Relaxed point defects in CuZr2N3 (R-3m)

Each is one defect in a periodic cell, named by the atoms that it adds and removes. Nearby atoms may have rearranged, and its site needn't be the most stable one. Unless it was free, the lattice is the bulk crystal's, which may come from another functional.

One interstitial N atom (Cu9N28Zr18, charge -2, atomic moments summing to 0.8 μB), loosely relaxed in r2SCAN:
55
Lattice="-1.6597 -4.7911 8.3155 -3.3194 -3.8329 -8.3155 4.979 -8.6239 0" pbc="T T T"
N -0.015 -9.565 -8.287
N -3.315 -3.84 -8.307
N 1.817 -10.455 -6.029
N -0.004 -7.657 -6.007
N -1.66 -4.793 -6.032
N 0.062 -11.529 -4.512
Cu 1.678 -10.525 -4.152
Cu 0.002 -7.624 -4.168
Cu -1.621 -4.807 -4.2
Cu -1.62 -10.576 -4.144
N -1.677 -4.786 -2.367
N -0.018 -13.443 -2.276
N -1.674 -10.538 -2.274
N 1.673 -10.516 -2.277
N 0.002 -7.667 -2.326
N -3.334 -7.645 -2.33
Zr -3.322 -9.585 -1.475
Zr -0.01 -3.838 -1.453
Zr -0.014 -15.337 -1.408
Zr -1.661 -12.459 -1.42
Zr 1.662 -12.461 -1.448
Zr -0.004 -9.587 -1.42
Zr 3.315 -9.572 -1.406
Zr -1.664 -6.701 -1.449
Zr 1.653 -6.708 -1.403
N -0.026 -5.736 -0.05
N -0.015 -11.494 -0.015
N -1.667 -8.621 -0.029
N 1.636 -8.626 0.028
N -3.288 -5.737 -0.041
N -1.656 -2.912 -0.043
Zr -0.005 -13.402 1.418
Zr -1.672 -10.538 1.415
Zr 1.645 -10.547 1.416
Zr -3.305 -7.66 1.384
Zr -0.012 -7.655 1.404
Zr -1.668 -4.789 1.411
Zr 1.639 -4.791 1.403
Zr -0.003 -1.937 1.383
Zr 3.327 -7.672 1.731
N 1.667 -12.463 2.316
N 3.321 -9.764 2.288
N -0.012 -9.589 2.308
N -1.66 -6.696 2.298
N 1.515 -6.627 2.292
N -0.014 -3.841 2.301
Cu -0.047 -9.601 4.147
Cu -1.613 -6.691 4.139
Cu -0.023 -3.873 4.142
Cu 1.659 -12.456 4.163
Cu 3.318 -9.603 4.165
N 1.635 -12.447 6.014
N -0.001 -9.591 5.987
N -1.689 -6.712 5.983
N -0.01 -7.667 8.29

One interstitial Zr atom (Cu9N27Zr19, charge +4), loosely relaxed in r2SCAN:
55
Lattice="-1.6597 -4.7911 8.3155 -3.3194 -3.8329 -8.3155 4.979 -8.6239 0" pbc="T T T"
N -0.003 -7.68 -5.988
N -1.673 -4.785 -6.005
N 1.582 -10.605 -5.925
Cu 2.361 -10.202 -4.241
Cu 0.016 -7.5 -4.159
Cu -1.54 -4.857 -4.165
Zr -0.031 -11.486 -3.884
N -0.014 -13.245 -2.564
N -1.526 -10.622 -2.566
N 1.502 -10.62 -2.563
N -3.334 -7.673 -2.353
N -0.016 -7.685 -2.327
N -1.678 -4.784 -2.323
Zr 0.006 -15.316 -1.502
Zr -3.321 -9.585 -1.459
Zr 3.309 -9.599 -1.498
Zr -1.655 -6.704 -1.453
Zr 1.636 -6.697 -1.495
Zr -0.004 -3.843 -1.453
Zr -1.714 -12.481 -1.307
Zr 1.7 -12.481 -1.318
Zr -0.008 -9.528 -1.307
N -1.639 -14.36 -0.044
N 1.621 -14.357 -0.043
N -3.292 -11.491 -0.047
N 0.002 -11.5 -0.008
N 3.284 -11.476 -0.041
N -1.655 -8.655 -0.048
N 1.656 -8.651 -0.043
N 0.014 -5.761 0.026
Zr 3.324 -7.668 1.237
Zr -3.345 -7.682 1.415
Zr -1.638 -4.805 1.42
Zr -0.001 -1.888 1.416
Zr -0.008 -13.424 1.469
Zr -1.659 -10.542 1.468
Zr 1.663 -10.53 1.473
Zr 0.02 -7.662 1.458
Zr 1.666 -4.812 1.456
N 1.674 -12.466 2.306
N 0.01 -9.574 2.33
N -1.669 -6.728 2.298
N 0.011 -3.817 2.3
N 3.336 -9.481 2.395
N 1.779 -6.777 2.441
Cu 1.72 -12.495 4.135
Cu 3.391 -10.365 4.074
Cu -1.676 -6.636 4.132
Cu 0.946 -6.272 4.079
Cu -0.074 -3.859 4.133
Cu -0.15 -9.684 4.158
N 1.658 -12.46 5.961
N 0.006 -9.563 5.989
N -1.664 -6.697 5.961
N -1.651 -4.8 8.252

N in place of one Cu atom (Cu8N28Zr18, charge +2), loosely relaxed in r2SCAN:
54
Lattice="-1.6597 -4.7911 8.3155 -3.3194 -3.8329 -8.3155 4.979 -8.6239 0" pbc="T T T"
N 1.673 -10.543 -5.978
N 0.006 -7.673 -5.985
N -1.644 -4.807 -5.991
Cu -3.157 -7.643 -4.155
Cu 0.094 -13.317 -4.146
Cu 1.615 -10.697 -4.139
Cu -0.173 -7.679 -4.149
Cu -1.7 -4.784 -4.144
N -0.009 -13.464 -2.318
N -1.676 -10.546 -2.313
N 1.687 -10.537 -2.307
N -3.368 -7.656 -2.328
N 0.019 -7.654 -2.319
N -1.672 -4.8 -2.304
Zr 1.629 -12.469 -1.47
Zr -1.679 -6.741 -1.473
Zr 0.016 -3.834 -1.482
Zr -1.67 -12.472 -1.445
Zr -3.337 -9.589 -1.445
Zr -0.004 -9.591 -1.441
Zr 0.121 -15.267 -1.255
Zr 3.313 -9.764 -1.23
Zr 1.5 -6.629 -1.228
N 1.7 -8.602 -0.054
N 1.633 -14.407 -0.017
N -0.014 -11.503 -0.001
N -1.664 -8.636 0
N 4.949 -8.617 -0.029
N 0.028 -5.772 -0.028
N 3.315 -5.802 -0.045
N 1.657 -2.884 -0.001
N -1.647 -2.849 -0.018
Zr -1.651 -10.557 1.393
Zr -1.683 -4.79 1.448
Zr 0.014 -13.395 1.478
Zr 1.644 -10.578 1.495
Zr -3.307 -7.689 1.484
Zr -0.017 -7.687 1.487
Zr 3.321 -7.669 1.475
Zr 1.666 -4.781 1.484
Zr 0.02 -1.93 1.491
N 1.686 -12.473 2.276
N 0 -9.593 2.33
N 3.322 -9.597 2.334
N -1.654 -6.698 2.327
N 1.658 -6.716 2.325
N -0.011 -3.858 2.324
Cu -0.077 -9.396 4.161
Cu -1.571 -6.89 4.161
Cu 1.609 -6.725 4.165
N 1.128 -12.803 4.63
N 1.786 -12.379 5.448
N -0.008 -9.636 5.985
N -1.711 -6.694 5.989

N in place of one Cu atom (Cu8N28Zr18, charge +4), loosely relaxed in r2SCAN:
54
Lattice="-1.6597 -4.7911 8.3155 -3.3194 -3.8329 -8.3155 4.979 -8.6239 0" pbc="T T T"
N 1.671 -10.509 -5.984
N 0.025 -7.678 -5.974
N -1.659 -4.79 -6.006
Cu 0.109 -13.252 -4.158
Cu 1.574 -10.715 -4.159
Cu -1.618 -10.565 -4.155
Cu -3.111 -7.617 -4.17
Cu -1.708 -4.763 -4.161
Cu -0.197 -7.71 -4.147
N -0.01 -13.447 -2.333
N -1.661 -10.539 -2.311
N 1.683 -10.519 -2.333
N -3.342 -7.652 -2.343
N 0.058 -7.639 -2.324
N -1.659 -4.795 -2.32
Zr -1.668 -12.454 -1.462
Zr 1.645 -12.451 -1.487
Zr -0.005 -9.577 -1.459
Zr -1.656 -6.74 -1.504
Zr 0.025 -3.82 -1.508
Zr 0.131 -15.282 -1.356
Zr 3.343 -9.72 -1.356
Zr -3.311 -9.584 -1.406
Zr 1.532 -6.633 -1.284
N -1.635 -14.371 0.014
N 1.632 -14.377 -0.016
N -3.318 -11.49 -0.001
N 3.306 -11.477 -0.015
N -1.661 -8.631 0.001
N 1.675 -8.642 0.012
N 0.001 -5.748 0.001
N 0.047 -11.529 0.06
Zr -1.538 -4.862 1.285
Zr -0.13 -13.465 1.355
Zr -1.668 -10.536 1.407
Zr 1.638 -10.402 1.355
Zr -3.309 -7.667 1.463
Zr -0.025 -7.678 1.509
Zr 3.334 -7.671 1.488
Zr 1.659 -4.756 1.506
Zr 0.005 -1.921 1.46
N 0.022 -9.596 2.341
N 3.298 -9.602 2.332
N 1.66 -6.702 2.32
N -1.663 -6.644 2.325
N -0.057 -3.859 2.323
N 1.657 -12.445 2.961
N 1.659 -12.457 4.149
Cu -1.594 -6.914 4.146
Cu -0.062 -9.385 4.169
N 1.661 -12.468 5.337
N 0.005 -9.646 5.991
N -1.68 -6.694 5.971
N 3.271 -13.383 8.255

N in place of one Cu atom (Cu8N28Zr18, charge -2), loosely relaxed in r2SCAN:
54
Lattice="-1.6597 -4.7911 8.3155 -3.3194 -3.8329 -8.3155 4.979 -8.6239 0" pbc="T T T"
N 1.662 -10.561 -5.989
N -0.006 -7.667 -5.994
N -1.652 -4.81 -5.994
Cu 0.039 -13.297 -4.156
Cu -1.611 -10.506 -4.173
Cu 1.527 -10.54 -4.15
Cu -0.135 -7.834 -4.162
Cu -3.161 -7.707 -4.153
Cu -1.65 -4.774 -4.154
N 2.45 -8.171 -2.983
N -0.003 -13.393 -2.312
N 1.58 -10.651 -2.31
N -1.676 -10.555 -2.328
N -3.301 -7.676 -2.31
N -0.139 -7.689 -2.322
N -1.663 -4.791 -2.313
Zr 0.011 -9.584 -1.478
Zr 3.296 -9.514 -1.548
Zr 1.704 -6.772 -1.545
Zr -0.009 -15.339 -1.388
Zr -1.654 -12.476 -1.43
Zr 1.658 -12.478 -1.418
Zr -3.323 -9.572 -1.44
Zr -1.664 -6.706 -1.405
Zr 0.004 -3.837 -1.441
N 1.695 -8.598 -0.055
N -1.651 -14.364 0.007
N -0.02 -11.509 0.027
N -4.956 -8.633 0.004
N -1.675 -8.641 0.02
N 0.007 -5.763 -0.019
N -1.644 -2.87 0.002
N 1.658 -2.888 -0.008
N -3.312 -5.766 0.052
Zr 1.679 -10.592 1.425
Zr -1.644 -10.545 1.424
Zr -3.317 -7.671 1.444
Zr 0.008 -7.664 1.387
Zr 3.327 -7.675 1.407
Zr -1.69 -4.776 1.444
Zr 1.666 -4.799 1.407
Zr -0.002 -1.926 1.414
Zr 0.039 -13.399 1.479
N 1.684 -12.445 2.286
N 0.019 -9.577 2.292
N 3.335 -9.585 2.317
N -1.632 -6.726 2.311
N 1.671 -6.721 2.298
N 0.016 -3.84 2.321
Cu -0.062 -9.443 4.128
Cu -1.569 -6.871 4.141
N 1.891 -12.321 5.823
N -0.007 -9.583 5.966
N -1.663 -6.712 5.971

N in place of one Cu atom (Cu8N28Zr18, charge +1, atomic moments summing to 0.7 μB), loosely relaxed in r2SCAN:
54
Lattice="-1.6597 -4.7911 8.3155 -3.3194 -3.8329 -8.3155 4.979 -8.6239 0" pbc="T T T"
N 1.67 -10.549 -5.979
N 0.004 -7.674 -5.988
N -1.646 -4.81 -5.991
Cu 0.075 -13.298 -4.152
Cu -0.171 -7.664 -4.151
Cu -3.177 -7.63 -4.167
Cu 1.571 -10.729 -4.143
Cu -1.685 -4.798 -4.145
N -0.007 -13.44 -2.315
N 1.639 -10.57 -2.304
N -1.672 -10.545 -2.325
N -3.363 -7.657 -2.335
N 0.007 -7.654 -2.32
N -1.668 -4.8 -2.305
Zr -1.684 -6.734 -1.465
Zr 0.006 -3.82 -1.467
Zr -1.665 -12.468 -1.444
Zr 1.635 -12.474 -1.449
Zr 3.306 -9.695 -1.365
Zr -3.327 -9.583 -1.442
Zr -0.009 -9.592 -1.432
Zr 0.081 -15.288 -1.296
Zr 1.528 -6.632 -1.277
N 1.696 -8.602 -0.067
N 1.637 -14.405 -0.013
N -0.021 -11.501 0.005
N 3.336 -11.458 -0.035
N -1.661 -8.634 -0.006
N 0.035 -5.77 -0.041
N 3.314 -5.796 -0.041
N 1.658 -2.881 -0.008
Zr -1.649 -10.556 1.406
Zr 3.324 -7.676 1.449
Zr -1.688 -4.781 1.442
Zr 0.01 -1.918 1.447
Zr 0.028 -13.397 1.486
Zr 1.66 -10.581 1.463
Zr -3.317 -7.69 1.468
Zr -0.012 -7.685 1.464
Zr 1.664 -4.782 1.468
N 1.688 -12.468 2.272
N 0.009 -9.59 2.317
N 3.325 -9.595 2.325
N -1.648 -6.704 2.309
N 1.663 -6.719 2.311
N -0.004 -3.849 2.31
Cu -1.582 -6.859 4.141
Cu 1.665 -6.743 4.15
Cu -0.055 -9.428 4.152
N 1.105 -12.892 4.874
N 1.777 -12.386 5.706
N -0.014 -9.61 5.984
N -1.683 -6.694 5.972
N -1.658 -4.795 8.312

N in place of one Cu atom (Cu8N28Zr18, charge +3, atomic moments summing to 0.7 μB), loosely relaxed in r2SCAN:
54
Lattice="-1.6597 -4.7911 8.3155 -3.3194 -3.8329 -8.3155 4.979 -8.6239 0" pbc="T T T"
N 1.673 -10.507 -5.986
N 0.027 -7.67 -5.967
N -1.654 -4.793 -6.01
Cu 0.099 -13.262 -4.158
Cu 1.581 -10.703 -4.158
Cu -3.122 -7.614 -4.175
Cu -1.688 -4.77 -4.169
Cu -1.632 -10.56 -4.145
Cu -0.188 -7.703 -4.138
N -0.012 -13.45 -2.331
N -1.666 -10.537 -2.305
N 1.68 -10.52 -2.33
N -3.345 -7.659 -2.347
N 0.045 -7.642 -2.312
N -1.671 -4.791 -2.328
Zr -1.674 -12.456 -1.463
Zr 1.645 -12.452 -1.476
Zr -0.007 -9.577 -1.458
Zr -1.672 -6.727 -1.492
Zr 0.004 -3.814 -1.489
Zr 0.115 -15.289 -1.351
Zr -3.33 -9.584 -1.42
Zr 3.333 -9.708 -1.344
Zr 1.551 -6.651 -1.283
N -1.627 -14.372 0.018
N 1.626 -14.374 -0.02
N -3.319 -11.495 0
N 3.304 -11.476 -0.021
N -1.66 -8.627 -0.001
N 1.676 -8.645 0.02
N 0 -5.749 0.004
N 0.037 -11.519 0.052
Zr -0.12 -13.459 1.348
Zr 1.646 -10.408 1.34
Zr -1.554 -4.845 1.281
Zr -1.65 -10.537 1.423
Zr -3.303 -7.665 1.462
Zr -0.003 -7.684 1.489
Zr 3.332 -7.668 1.478
Zr 1.674 -4.77 1.492
Zr 0.009 -1.923 1.458
N 3.302 -9.601 2.328
N -1.66 -6.654 2.313
N 1.669 -6.706 2.331
N -0.044 -3.857 2.314
N 0.016 -9.6 2.35
N 1.67 -12.465 2.959
N 1.665 -12.459 4.143
Cu -1.608 -6.906 4.138
Cu -0.063 -9.395 4.178
N 1.66 -12.454 5.326
N 0.002 -9.635 6.004
N -1.675 -6.69 5.966
N 3.282 -13.393 8.265

N in place of one Cu atom (Cu8N28Zr18, charge -1, atomic moments summing to 0.7 μB), loosely relaxed in r2SCAN:
54
Lattice="-1.6597 -4.7911 8.3155 -3.3194 -3.8329 -8.3155 4.979 -8.6239 0" pbc="T T T"
N 1.659 -10.561 -5.983
N -0.009 -7.664 -5.986
N -1.655 -4.809 -5.998
Cu 0.074 -13.28 -4.156
Cu 1.524 -10.698 -4.151
Cu -1.615 -10.514 -4.18
Cu -0.217 -7.77 -4.16
Cu -3.161 -7.7 -4.157
Cu -1.662 -4.761 -4.157
N 2.502 -8.138 -2.993
N 0.002 -13.414 -2.314
N -1.675 -10.553 -2.335
N 1.593 -10.632 -2.307
N -3.307 -7.666 -2.315
N -0.119 -7.693 -2.322
N -1.659 -4.79 -2.316
Zr -0.003 -9.587 -1.463
Zr 3.317 -9.601 -1.525
Zr 1.672 -6.724 -1.526
Zr -1.648 -12.466 -1.426
Zr 1.662 -12.478 -1.425
Zr -3.316 -9.57 -1.444
Zr -1.66 -6.71 -1.414
Zr 0.013 -3.843 -1.44
Zr 0.037 -15.315 -1.343
N 1.696 -8.601 -0.071
N -1.648 -14.368 0.005
N -0.029 -11.508 0.022
N -4.964 -8.631 -0.006
N -1.674 -8.643 0.008
N -3.323 -5.764 0.036
N 0.019 -5.758 -0.036
N -1.643 -2.853 -0.022
N 1.658 -2.884 -0.011
Zr 1.673 -10.587 1.43
Zr -1.646 -10.548 1.423
Zr 0.005 -7.667 1.386
Zr 3.323 -7.68 1.413
Zr -1.695 -4.768 1.447
Zr 1.666 -4.796 1.412
Zr -0.002 -1.925 1.418
Zr 0.027 -13.395 1.487
Zr -3.319 -7.676 1.455
N 1.678 -12.447 2.29
N 0.018 -9.575 2.291
N 3.331 -9.588 2.318
N -1.635 -6.717 2.301
N 1.667 -6.722 2.292
N 0.011 -3.84 2.316
Cu -0.063 -9.417 4.125
Cu -1.564 -6.877 4.132
N 1.876 -12.336 5.87
N 0.001 -9.581 5.96
N -1.659 -6.713 5.963

N in place of one Zr atom (Cu9N28Zr17, charge +1), loosely relaxed in r2SCAN:
54
Lattice="-1.6597 -4.7911 8.3155 -3.3194 -3.8329 -8.3155 4.979 -8.6239 0" pbc="T T T"
N 0.001 -7.705 -5.969
N 1.631 -10.52 -5.947
N -1.654 -4.792 -5.927
Cu -1.578 -10.575 -4.195
Cu -0.01 -13.396 -4.097
Cu 1.576 -10.576 -4.099
Cu 0.014 -7.736 -4.125
Cu -1.674 -4.791 -4.085
N -1.646 -10.545 -2.353
N 0.459 -13.148 -2.262
N 1.657 -12.459 -2.277
N 1.659 -11.08 -2.258
N -3.312 -7.669 -2.33
N -0.026 -7.685 -2.297
N -2.138 -4.519 -2.252
Zr 1.677 -6.714 -1.51
Zr 0.07 -15.338 -1.37
Zr -1.626 -12.404 -1.371
Zr -3.308 -9.588 -1.422
Zr -0.028 -9.634 -1.369
Zr 3.36 -9.639 -1.366
Zr -1.711 -6.722 -1.364
Zr -0.016 -3.778 -1.364
N -1.592 -14.344 -0.073
N 1.671 -8.698 -0.074
N -0.062 -5.713 -0.075
N -1.637 -8.613 -0.036
N -0.171 -11.401 0.092
N -3.329 -5.954 0.084
N -1.483 -2.764 0.079
Zr 0.017 -13.405 1.358
Zr 1.659 -10.556 1.365
Zr -0.009 -7.67 1.437
Zr 3.333 -7.672 1.446
Zr -1.677 -4.78 1.356
Zr 1.662 -4.777 1.438
Zr -1.636 -10.553 1.516
Zr -3.321 -7.643 1.508
Zr -0.016 -1.924 1.503
N 1.666 -12.458 2.262
N 0.034 -9.558 2.345
N -1.623 -6.692 2.328
N 1.668 -6.71 2.268
N 0.007 -3.869 2.328
N 3.291 -9.565 2.368
Cu 1.699 -12.457 4.125
Cu 0.065 -9.555 4.189
Cu -1.725 -6.692 4.16
Cu -0.068 -3.772 4.159
N 1.694 -12.48 5.976
N 0.002 -9.547 6.017
N -1.655 -6.71 5.986
N 3.307 -13.407 8.289
N 0.005 -7.689 8.28

N in place of one Zr atom (Cu9N28Zr17, charge -1), loosely relaxed in r2SCAN:
54
Lattice="-1.6597 -4.7911 8.3155 -3.3194 -3.8329 -8.3155 4.979 -8.6239 0" pbc="T T T"
N 1.629 -10.521 -5.95
N 0.001 -7.708 -5.984
N -1.66 -4.79 -5.91
Cu 0.108 -13.335 -4.088
Cu 1.641 -10.68 -4.088
Cu -0.06 -7.715 -4.14
Cu -1.754 -4.737 -4.056
N -1.663 -10.538 -2.351
N -3.318 -7.674 -2.335
N -0.02 -7.682 -2.305
N 0.42 -13.177 -2.218
N 1.663 -11.027 -2.218
N -2.073 -4.552 -2.199
N 1.66 -12.459 -1.844
Zr 1.672 -6.714 -1.496
Zr 0.071 -15.275 -1.438
Zr -1.583 -12.418 -1.42
Zr 0.001 -9.666 -1.416
Zr 3.304 -9.675 -1.436
Zr -3.321 -9.585 -1.377
Zr -1.718 -6.676 -1.423
Zr -0.063 -3.802 -1.427
N -1.599 -14.351 -0.073
N 1.671 -8.687 -0.074
N -0.038 -5.726 -0.081
N -4.97 -8.629 0.002
N -1.652 -8.624 -0.016
N -0.18 -11.397 0.091
N -3.331 -5.952 0.082
N -1.489 -2.765 0.081
Zr 0.018 -13.41 1.339
Zr 1.663 -10.557 1.343
Zr -1.692 -4.773 1.305
Zr -0.016 -7.67 1.415
Zr 3.345 -7.68 1.422
Zr 1.656 -4.772 1.412
Zr -1.649 -10.547 1.5
Zr -3.324 -7.653 1.482
Zr -0.011 -1.917 1.479
N 1.667 -12.459 2.261
N 0.037 -9.56 2.333
N -1.62 -6.682 2.305
N 1.669 -6.711 2.258
N -0.002 -3.879 2.304
N 3.289 -9.564 2.364
Cu 1.692 -12.472 4.129
Cu -1.663 -6.705 4.139
Cu 1.691 -6.725 4.115
Cu -0.002 -3.826 4.139
Cu 0.025 -9.515 4.178
N 1.693 -12.478 5.985
N 0.003 -9.555 6.014
N -1.654 -6.706 5.98
N 0.005 -7.666 8.3

N in place of one Zr atom (Cu9N28Zr17, charge -3, atomic moments summing to 1.5 μB), loosely relaxed in r2SCAN:
54
Lattice="-1.6597 -4.7911 8.3155 -3.3194 -3.8329 -8.3155 4.979 -8.6239 0" pbc="T T T"
N -1.67 -6.688 -8.188
N 1.641 -10.502 -6.036
N 0.002 -7.718 -5.951
N -1.667 -4.765 -5.875
Cu 1.602 -9.901 -4.26
Cu 0.255 -12.901 -4.074
Cu 0.157 -7.794 -4.112
Cu -1.928 -4.252 -4.059
N 1.667 -11.653 -3.31
N -0.228 -13.596 -2.414
N 1.634 -10.644 -2.45
N -1.411 -4.987 -2.427
N -1.652 -10.561 -2.293
N 0.016 -7.752 -2.265
N -3.329 -7.746 -2.296
Zr 0.029 -15.302 -1.453
Zr 1.661 -6.741 -1.453
Zr -1.574 -12.526 -1.424
Zr -3.306 -9.645 -1.358
Zr -1.689 -6.67 -1.441
Zr -0.076 -3.901 -1.424
Zr -0.037 -9.654 -1.301
Zr 3.374 -9.644 -1.303
N 1.652 -8.697 0.016
N -0.024 -5.768 0.027
N 3.316 -5.754 0.008
N -0.031 -0.075 0.044
N -0.122 -11.438 0.118
N -1.661 -8.715 0.054
N -3.308 -5.92 0.066
N -1.553 -2.806 0.132
Zr 0.024 -13.388 1.317
Zr -1.695 -4.782 1.325
Zr 1.676 -10.554 1.427
Zr 1.648 -4.763 1.424
Zr -1.675 -10.552 1.526
Zr -3.327 -7.661 1.456
Zr -0.019 -7.669 1.48
Zr 3.324 -7.666 1.454
Zr -0.005 -1.923 1.533
N 1.665 -12.476 2.312
N 1.657 -6.718 2.334
N 0.027 -9.573 2.38
N 3.295 -9.548 2.412
N -1.651 -6.704 2.352
N -0.02 -3.893 2.36
Cu 1.504 -12.582 4.171
Cu 0.011 -9.599 4.213
Cu -1.651 -6.762 4.192
Cu 1.635 -6.733 4.183
Cu 0.019 -4.005 4.189
N 1.63 -12.543 6.027
N -1.682 -6.728 6.029
N -0.005 -9.594 6.052

N in place of one Zr atom (Cu9N28Zr17, charge -5), relaxed in r2SCAN:
54
Lattice="-1.6597 -4.7911 8.3155 -3.3194 -3.8329 -8.3155 4.979 -8.6239 0" pbc="T T T"
N -1.668 -6.717 -8.221
N 1.628 -10.594 -6.088
N -0.015 -7.768 -5.931
N -1.674 -4.798 -5.94
Cu 1.475 -10.273 -4.334
Cu -1.559 -10.642 -4.144
Cu 0.144 -7.648 -4.109
Cu -1.413 -4.769 -4.142
N 1.645 -9.889 -2.595
N -0.181 -13.526 -2.444
N -1.518 -4.895 -2.355
N -1.693 -10.556 -2.306
N -3.324 -7.72 -2.285
N -0.059 -7.627 -2.277
N 1.647 -10.94 -1.602
Zr 0.035 -15.26 -1.474
Zr 1.666 -6.778 -1.503
Zr -1.59 -12.504 -1.444
Zr 3.333 -9.659 -1.431
Zr -0.023 -9.643 -1.399
Zr -1.702 -6.638 -1.412
Zr -0.07 -3.882 -1.407
Zr -3.324 -9.617 -1.329
N -1.648 -14.361 -0.008
N 1.64 -8.55 0.02
N -0.025 -5.748 0.036
N 0.005 -0.068 0.036
N -1.678 -8.683 0.064
N -3.313 -5.901 0.102
N -0.247 -11.525 0.165
N -1.434 -2.908 0.16
Zr 1.662 -10.67 1.026
Zr 0.003 -13.422 1.325
Zr -3.314 -7.689 1.428
Zr 0.009 -7.725 1.446
Zr 3.294 -7.738 1.401
Zr -1.674 -4.802 1.371
Zr 1.651 -4.807 1.411
Zr -1.64 -10.6 1.538
Zr -0.015 -1.972 1.496
N 1.649 -12.448 2.246
N 3.231 -9.637 2.244
N 0.082 -9.633 2.305
N -1.635 -6.74 2.349
N 1.665 -6.735 2.33
N 0.016 -3.917 2.386
Cu 1.577 -12.446 4.116
Cu 3.12 -9.501 4.07
Cu -0.013 -9.678 4.161
Cu -1.638 -6.801 4.18
Cu 0.002 -3.938 4.205
N 1.712 -12.434 5.979
N -0.011 -9.602 6.02
N -1.64 -6.733 6.011

N in place of one Zr atom (Cu9N28Zr17, charge -7), loosely relaxed in r2SCAN:
54
Lattice="-1.6597 -4.7911 8.3155 -3.3194 -3.8329 -8.3155 4.979 -8.6239 0" pbc="T T T"
N -1.672 -6.715 -8.239
N 1.624 -10.586 -6.064
N -1.661 -4.787 -5.951
N -0.029 -7.761 -5.933
Cu 1.548 -10.265 -4.293
Cu -1.452 -4.925 -4.151
Cu 0.156 -7.575 -4.121
N 1.645 -9.918 -2.529
N -0.167 -13.499 -2.402
N -1.534 -4.864 -2.357
N -1.711 -10.557 -2.316
N -3.338 -7.701 -2.286
N -0.101 -7.628 -2.304
Zr -0.002 -15.26 -1.473
N 1.592 -10.939 -1.498
Zr 1.643 -6.805 -1.486
Zr -1.609 -12.497 -1.429
Zr -3.34 -9.62 -1.377
Zr -1.707 -6.621 -1.433
Zr -0.081 -3.856 -1.377
Zr 3.324 -9.678 -1.315
Zr -0.047 -9.633 -1.347
N 1.655 -8.501 0.001
N 0.009 -5.79 0.011
N 3.309 -5.745 -0.002
N 0.001 -0.063 0.049
N -1.678 -8.672 0.059
N -3.317 -5.891 0.093
N -1.369 -2.918 0.121
N -0.302 -11.559 0.159
Zr 1.692 -10.661 0.934
Zr 0.021 -13.386 1.344
Zr -1.662 -4.755 1.303
Zr 3.314 -7.776 1.389
Zr -3.302 -7.661 1.43
Zr 0.015 -7.716 1.412
Zr 1.673 -4.833 1.38
Zr -1.617 -10.589 1.54
Zr 0.007 -1.97 1.504
N 1.665 -12.502 2.254
N 0.067 -9.614 2.314
N 3.264 -9.645 2.285
N -1.642 -6.741 2.331
N 1.675 -6.743 2.324
N 0.031 -3.915 2.368
Cu 1.58 -12.386 4.109
Cu 3.168 -9.711 4.108
Cu -0.029 -9.769 4.163
Cu 1.629 -6.752 4.163
Cu -1.516 -6.656 4.153
Cu -0.064 -3.936 4.195
N 1.713 -12.423 5.96
N -0.002 -9.613 6.015
N -1.624 -6.714 5.979

N in place of one Zr atom (Cu9N28Zr17, charge -2, atomic moments summing to 0.7 μB), loosely relaxed in r2SCAN:
54
Lattice="-1.6597 -4.7911 8.3155 -3.3194 -3.8329 -8.3155 4.979 -8.6239 0" pbc="T T T"
N -0.003 -9.573 -8.301
N -1.667 -6.693 -8.227
N 1.651 -10.507 -6.007
N 0.017 -7.721 -5.964
N -1.667 -4.765 -5.987
Cu 1.766 -9.888 -4.26
Cu -1.52 -5 -4.191
Cu -3.321 -7.667 -4.13
Cu 0.117 -7.72 -4.119
N 1.646 -11.784 -2.694
N 1.658 -10.603 -2.484
N -0.238 -13.541 -2.4
N -1.445 -4.909 -2.403
N -1.642 -10.508 -2.294
N -3.329 -7.705 -2.296
N 0.003 -7.729 -2.274
Zr 0.026 -15.274 -1.462
Zr 1.655 -6.718 -1.451
Zr -1.691 -6.639 -1.452
Zr -1.605 -12.472 -1.422
Zr -3.316 -9.611 -1.398
Zr -0.064 -3.85 -1.42
Zr 3.428 -9.56 -1.235
Zr -0.121 -9.55 -1.21
N -1.639 -8.677 0.033
N 4.941 -8.675 0.016
N 1.644 -8.64 0.025
N -0.028 -5.746 0.024
N -0.125 -11.41 0.09
N -3.321 -5.909 0.055
N -1.552 -2.788 0.09
Zr 0.029 -13.395 1.298
Zr -1.69 -4.775 1.321
Zr 1.66 -10.554 1.392
Zr -3.325 -7.639 1.448
Zr 1.652 -4.764 1.422
Zr -1.657 -10.569 1.526
Zr -0.01 -7.647 1.506
Zr 3.319 -7.637 1.473
Zr -0.008 -1.947 1.505
N 1.658 -12.465 2.293
N 3.296 -9.556 2.322
N 1.663 -6.701 2.35
N -0.022 -3.885 2.348
N 0.03 -9.569 2.365
N -1.664 -6.688 2.352
Cu 3.205 -9.755 4.125
Cu 1.565 -12.495 4.159
Cu 0.007 -9.639 4.201
Cu 1.55 -6.652 4.188
Cu -1.645 -6.649 4.191
N 1.627 -12.518 6.018
N -0.014 -9.576 6.044
N -1.694 -6.678 6.029
